Relaxed structures from a DFT study of the aqueous equilibrium [Ga(H2O)6]³⁺ ⇌ [Ga(OH)(H2O)5]²⁺ + H⁺

They can include metastable forms and fragments. Learned potentials proposed many of the starting structures.

A dissolved species (1 Ga, 12 H and 6 O atoms, charge +3, singlet), relaxed in B3LYP-D4 in a continuum of water:
19
pbc="F F F"
Ga -0.037 0.08 -0.006
O -1.393 1.004 -1.137
O -1.478 -0.344 1.306
O 0.321 1.817 0.9
O 1.34 -0.772 1.165
O -0.412 -1.652 -0.921
O 1.356 0.551 -1.355
H -2.314 0.695 -1.069
H -1.189 1.101 -2.084
H -1.4 0.048 2.195
H -1.711 -1.283 1.424
H -0.402 2.47 0.909
H 0.688 1.781 1.801
H 2.164 -1.064 0.736
H 1.048 -1.498 1.746
H 0.283 -2.335 -0.88
H -0.715 -1.607 -1.846
H 2.038 1.191 -1.082
H 1.813 -0.185 -1.801

A dissolved species (1 Ga, 12 H and 6 O atoms, charge +3, singlet), relaxed in B3LYP-D4 in a continuum of water:
19
pbc="F F F"
Ga -0.084 0.065 -0.021
O -0.588 0.81 -1.8
O 0.341 -0.687 1.78
O -2.007 -0.349 0.29
O 1.827 0.561 -0.325
O -0.391 1.865 0.774
O 0.198 -1.715 -0.883
H -0.246 0.352 -2.588
H -1.127 1.951 1.406
H 0.676 -0.065 2.452
H 1.104 -2.073 -0.878
H 2.5 0.084 0.192
H -2.563 -0.494 -0.496
H 0.908 -1.479 1.813
H -0.398 -2.441 -0.62
H 2.139 0.589 -1.248
H 0.38 2.316 1.164
H -2.215 -1.056 0.927
H -0.454 1.765 -1.939

A dissolved species with 12 outer waters (1 Ga, 36 H and 18 O atoms, charge +3, singlet), relaxed in B3LYP-D4 in a continuum of water:
55
pbc="F F F"
Ga -0.548 0.512 -0.335
O -1.171 1.149 -2.103
O -0.108 -0.063 1.517
O -2.469 0.018 0.102
O 1.338 0.938 -0.787
O -0.797 2.376 0.326
O -0.295 -1.376 -1.049
H -1.381 0.429 -2.754
H -1.566 2.463 0.958
H 0.621 0.422 1.995
H 0.595 -1.763 -0.805
H 2.053 0.536 -0.219
H -3.093 0.001 -0.692
H 0.015 -1.041 1.706
H -0.961 -1.987 -0.648
H 1.613 0.8 -1.733
H -0.006 2.811 0.742
H -2.498 -0.908 0.455
H -0.607 1.837 -2.573
O 0.35 2.837 -3.435
H 0.676 3.579 -2.902
H 1.113 2.224 -3.518
O 1.983 -2.422 -0.14
H 2.551 -3.018 -0.65
H 2.556 -1.686 0.179
O 0.21 -2.651 1.964
H 0.932 -2.821 1.32
H 0.526 -2.943 2.854
O -3.018 2.247 1.782
H -2.913 2.107 2.736
H -3.109 1.351 1.4
O 1.009 -3.482 4.449
H 0.413 -3.161 5.144
H 1.885 -3.159 4.712
O -1.88 -0.993 -3.542
H -1.292 -1.631 -3.102
H -1.767 -1.13 -4.495
O -2.092 -2.611 0.574
H -1.376 -2.828 1.219
H -2.674 -3.383 0.509
O 2.121 0.698 -3.344
H 3.08 0.714 -3.493
H 1.794 -0.068 -3.842
O -4.052 -0.17 -1.994
H -3.441 -0.577 -2.646
H -4.754 -0.823 -1.851
O 1.902 1.212 2.721
H 1.952 1.251 3.688
H 1.791 2.139 2.401
O 1.355 3.567 1.45
H 2.026 3.831 0.798
H 1.151 4.376 1.947
O 3.208 -0.147 0.775
H 4.124 0.127 0.616
H 2.923 0.288 1.614

A dissolved species with 12 outer waters (1 Ga, 36 H and 18 O atoms, charge +3, singlet), relaxed in B3LYP-D4 in a continuum of water:
55
pbc="F F F"
Ga -0.469 0.169 0.044
O -1.126 0.952 -1.666
O 0.07 -0.569 1.82
O -2.4 0.02 0.595
O 1.407 0.31 -0.575
O -0.366 2.042 0.812
O -0.493 -1.689 -0.644
H -0.736 0.538 -2.488
H -1.266 2.42 1.03
H 0.441 0.123 2.428
H 0.024 -1.959 -1.447
H 2.201 0.143 0.006
H -2.994 -0.275 -0.162
H 0.751 -1.31 1.773
H -1.288 -2.28 -0.534
H 1.653 0.925 -1.317
H 0.165 2.071 1.65
H -2.537 -0.655 1.314
H -0.898 1.926 -1.741
O -2.652 -3.175 -0.16
H -2.62 -4.14 -0.242
H -2.727 -2.975 0.801
O 0.134 0.017 -3.823
H 0.434 -0.9 -3.616
H -0.294 -0.019 -4.692
O -2.604 -2.001 2.349
H -3.243 -2.048 3.077
H -1.726 -1.981 2.765
O -0.218 3.452 -1.818
H -0.055 3.527 -0.863
H 0.627 3.104 -2.181
O -3.947 -1.001 -1.285
H -3.632 -0.808 -2.182
H -3.626 -1.908 -1.088
O 1.011 1.608 3.082
H 0.689 1.924 3.94
H 1.997 1.665 3.108
O 1.982 -2.367 1.727
H 1.877 -2.992 0.993
H 2.668 -1.725 1.426
O 0.924 -2.401 -2.819
H 0.652 -3.229 -3.247
H 1.878 -2.495 -2.659
O 1.849 1.848 -2.723
H 2.732 1.969 -3.102
H 1.36 1.243 -3.329
O -2.877 2.7 1.361
H -3.079 1.776 1.11
H -3.327 3.25 0.701
O 3.52 -0.234 0.931
H 3.685 0.421 1.652
H 4.355 -0.319 0.445
O 3.742 1.592 2.963
H 4.169 2.435 2.739
H 4.2 1.281 3.761

A dissolved species with 12 outer waters (1 Ga, 36 H and 18 O atoms, charge +3, singlet), relaxed in B3LYP-D4 in a continuum of water:
55
pbc="F F F"
Ga -0.398 0.157 0.452
O -0.903 0.79 -1.363
O 0.032 -0.314 2.334
O -2.257 -0.5 0.74
O 1.508 0.799 0.171
O -0.96 1.937 1.191
O 0.121 -1.667 -0.157
H -0.581 0.283 -2.159
H -1.77 2.327 0.746
H 0.555 0.402 2.802
H 1.08 -1.825 -0.416
H 2.165 0.303 0.736
H -2.77 -0.711 -0.085
H 0.516 -1.169 2.476
H -0.445 -2.072 -0.871
H 1.809 0.668 -0.774
H -0.255 2.626 1.096
H -2.28 -1.318 1.317
H -0.752 1.761 -1.542
O -2.911 3.148 -0.141
H -2.275 3.386 -0.85
H -3.54 2.541 -0.561
O -1.383 -2.613 -2.15
H -2.275 -2.221 -1.993
H -1.514 -3.562 -2.298
O 2.304 0.231 -2.319
H 2.861 0.798 -2.873
H 1.535 -0.042 -2.87
O -0.592 3.424 -1.67
H 0.095 3.658 -1.005
H -0.308 3.813 -2.511
O -3.614 -1.151 -1.506
H -3.762 -0.413 -2.12
H -4.49 -1.546 -1.364
O 1.112 3.532 0.507
H 1.638 2.712 0.414
H 1.668 4.178 0.968
O 2.652 -2.087 -0.836
H 3.075 -1.721 -0.03
H 2.727 -1.355 -1.486
O 3.231 -0.74 1.54
H 4.026 -0.444 2.009
H 2.763 -1.363 2.138
O 1.479 -2.531 2.752
H 1.353 -3.292 2.162
H 1.492 -2.896 3.651
O -0.04 -0.639 -3.449
H -0.403 -0.408 -4.318
H -0.479 -1.48 -3.176
O -2.189 -2.633 2.332
H -2.488 -3.458 1.917
H -1.25 -2.784 2.533
O 1.386 1.661 3.487
H 1.375 2.391 2.845
H 2.325 1.432 3.58
